Relaxed surfaces of Se48Ti24Cu3ZnI (Pm)

Miller indices refer to the conventional cell with roughly a = 6.2 Å, b = 10.7 Å, c = 28.3 Å, beta = 98.5°. A slab's termination, or an adsorbate's site, needn't be the most stable one. Unless it was free, the lattice is the bulk crystal's, which may come from another functional.

A (001) slab (3 Cu, 1 I, 48 Se, 24 Ti and 1 Zn atoms), relaxed in r2SCAN+rVV10 with the first 40 atoms held:
77
Lattice="6.1597 0 0 0 10.6625 0 0 0 39.9254" pbc="T T F"
Cu 4.984 0 11.906
Se 0.904 0 13.397
Se 3.952 1.81 13.413
Se 0.905 3.566 13.415
Se 3.991 5.331 13.432
Se 0.905 7.096 13.415
Se 3.952 8.853 13.413
Ti 4.967 0 14.941
Ti 1.873 1.775 14.942
Ti 5.049 3.553 14.931
Ti 1.956 5.331 14.934
Ti 5.049 7.109 14.931
Ti 1.873 8.888 14.942
Se 2.93 0 16.449
Se 6.017 1.765 16.463
Se 2.969 3.521 16.469
Se 6.016 5.331 16.481
Se 2.969 7.141 16.469
Se 6.017 8.897 16.463
Cu 1.919 5.331 17.96
Se 0.959 0 19.478
Se 4.027 1.781 19.477
Se 0.896 3.529 19.481
Se 4.007 5.331 19.453
Se 0.896 7.134 19.481
Se 4.027 8.881 19.477
Ti 5.11 0 20.934
Ti 2.022 1.805 20.976
Ti 4.966 3.609 21.005
Ti 1.893 5.331 21.016
Ti 4.966 7.053 21.005
Ti 2.022 8.857 20.976
Se 3.046 0 22.518
Se 6.067 1.805 22.549
Se 2.959 3.565 22.542
Se 6.028 5.331 22.542
Se 2.959 7.098 22.542
Se 6.067 8.857 22.549
Zn 0.9 0 23.854
I 1.828 0 26.181
Se 3.969 1.772 7.349
Se 3.951 5.331 7.339
Se 3.969 8.89 7.349
Se 0.893 0 7.363
Se 0.873 3.548 7.353
Se 0.873 7.114 7.353
Ti 5.011 0 8.862
Ti 1.934 1.798 8.862
Ti 4.963 3.574 8.866
Ti 1.887 5.331 8.866
Ti 4.963 7.089 8.866
Ti 1.934 8.865 8.862
Se 2.922 0 10.401
Se 6.029 1.805 10.4
Se 2.931 3.563 10.392
Se 6.003 5.331 10.389
Se 2.931 7.1 10.392
Se 6.029 8.858 10.4
Cu 0.87 0 28.603
Se 4.835 0 29.348
Se 1.928 1.919 29.44
Se 1.928 8.744 29.44
Se 4.959 3.599 29.481
Se 1.912 5.331 29.53
Se 4.959 7.064 29.481
Ti 5.972 1.804 30.914
Ti 5.972 8.858 30.914
Ti 2.853 0 30.95
Ti 6.045 5.331 31.035
Ti 2.944 3.592 31.097
Ti 2.944 7.071 31.097
Se 0.839 0 32.417
Se 3.953 1.737 32.487
Se 0.841 3.518 32.531
Se 0.841 7.145 32.531
Se 3.953 8.926 32.487
Se 3.962 5.331 32.598

A (001) slab (3 Cu, 1 I, 48 Se, 24 Ti and 1 Zn atoms), relaxed in r2SCAN+rVV10 with the first 50 atoms held:
77
Lattice="6.1597 0 0 0 10.6625 0 0 0 40.4548" pbc="T T F"
Se 4.985 0 14.294
Se 1.9 1.772 14.279
Se 4.964 3.547 14.289
Se 1.88 5.331 14.274
Se 4.964 7.115 14.289
Se 1.9 8.891 14.279
Ti 2.944 0 15.788
Ti 6.027 1.796 15.791
Ti 2.894 3.573 15.795
Ti 5.978 5.331 15.797
Ti 2.894 7.089 15.795
Ti 6.027 8.866 15.791
Se 0.854 0 17.331
Se 3.961 1.804 17.329
Se 0.863 3.562 17.323
Se 3.934 5.331 17.32
Se 0.863 7.101 17.323
Se 3.961 8.858 17.329
Cu 2.917 0 18.83
Se 4.996 0 20.321
Se 1.885 1.81 20.337
Se 4.998 3.566 20.34
Se 4.998 7.096 20.34
Se 1.885 8.853 20.337
Se 1.924 5.331 20.356
Ti 2.9 0 21.865
Ti 5.966 1.775 21.866
Ti 2.982 3.553 21.855
Ti 6.049 5.331 21.859
Ti 2.982 7.109 21.855
Ti 5.966 8.888 21.866
Se 0.863 0 23.373
Se 3.95 1.765 23.387
Se 0.902 3.521 23.393
Se 3.949 5.331 23.406
Se 0.902 7.141 23.393
Se 3.95 8.897 23.387
Cu 6.012 5.331 24.884
Se 5.051 0 26.402
Se 1.96 1.781 26.401
Se 4.989 3.529 26.405
Se 1.94 5.331 26.378
Se 4.989 7.134 26.405
Se 1.96 8.881 26.401
Ti 3.043 0 27.858
Ti 6.115 1.805 27.9
Ti 2.899 3.609 27.929
Ti 5.986 5.331 27.94
Ti 2.899 7.053 27.929
Ti 6.115 8.857 27.9
Cu 0.871 0 7.875
Se 4.79 0 8.074
Se 1.953 1.961 8.121
Se 1.953 8.702 8.121
Se 4.971 3.595 8.212
Se 1.903 5.331 8.248
Se 4.971 7.067 8.212
Ti 2.921 0 9.739
Ti 5.982 1.838 9.699
Ti 5.982 8.824 9.699
Ti 2.937 3.601 9.801
Ti 6.017 5.331 9.763
Ti 2.937 7.061 9.801
Se 0.855 0 11.175
Se 3.956 1.757 11.229
Se 3.956 8.905 11.229
Se 0.855 3.532 11.265
Se 3.956 5.331 11.317
Se 0.855 7.131 11.265
Se 4.005 1.794 29.445
Se 4.005 8.869 29.445
Se 0.953 0 29.461
Se 0.892 3.566 29.462
Se 3.962 5.331 29.464
Se 0.892 7.096 29.462
Zn 5.02 0 30.901
I 5.033 0 33.32
